Relaxed structures: BaAg4Sb2

In BaAg4Sb2, every Ag atom was replaced by Li, Cu or Au. Each began in the structure of BaAg4Sb2, and the atoms and the lattice relaxed within its symmetry.

BaAg4Sb2 (R-3m), relaxed in r2SCAN (VASP):
{"group": "R-3m", "cell": {"a": 4.78, "c": 26.361}, "sites": [["Ag", "6c", 0, 0, 0.1428], ["Ag", "6c", 0, 0, 0.438], ["Ba", "3a", 0, 0, 0], ["Sb", "6c", 0, 0, 0.2501]]}

BaLi4Sb2 (R-3m), relaxed in r2SCAN (VASP):
{"group": "R-3m", "cell": {"a": 4.773, "c": 26.421}, "sites": [["Ba", "3a", 0, 0, 0], ["Li", "6c", 0, 0, 0.1368], ["Li", "6c", 0, 0, 0.4343], ["Sb", "6c", 0, 0, 0.2441]]}

BaLi4Sb2 (R-3m), relaxed in PBEsol (VASP):
{"group": "R-3m", "cell": {"a": 4.729, "c": 25.982}, "sites": [["Ba", "3a", 0, 0, 0], ["Li", "6c", 0, 0, 0.1371], ["Li", "6c", 0, 0, 0.435], ["Sb", "6c", 0, 0, 0.245]]}

BaCu4Sb2 (R-3m), unstable to distortion according to a learned potential, relaxed in PBEsol (VASP):
{"group": "R-3m", "cell": {"a": 4.324, "c": 25.809}, "sites": [["Ba", "3a", 0, 0, 0], ["Cu", "6c", 0, 0, 0.1418], ["Cu", "6c", 0, 0, 0.4502], ["Sb", "6c", 0, 0, 0.2434]]}

BaAu4Sb2 (R-3m), unstable to distortion according to a learned potential, relaxed in r2SCAN (VASP):
{"group": "R-3m", "cell": {"a": 4.739, "c": 26.697}, "sites": [["Au", "6c", 0, 0, 0.1446], ["Au", "6c", 0, 0, 0.4223], ["Ba", "3a", 0, 0, 0], ["Sb", "6c", 0, 0, 0.2469]]}

BaAu4Sb2 (R-3m), unstable to distortion according to a learned potential, relaxed in PBEsol (VASP):
{"group": "R-3m", "cell": {"a": 4.691, "c": 26.039}, "sites": [["Au", "6c", 0, 0, 0.1429], ["Au", "6c", 0, 0, 0.4258], ["Ba", "3a", 0, 0, 0], ["Sb", "6c", 0, 0, 0.2482]]}
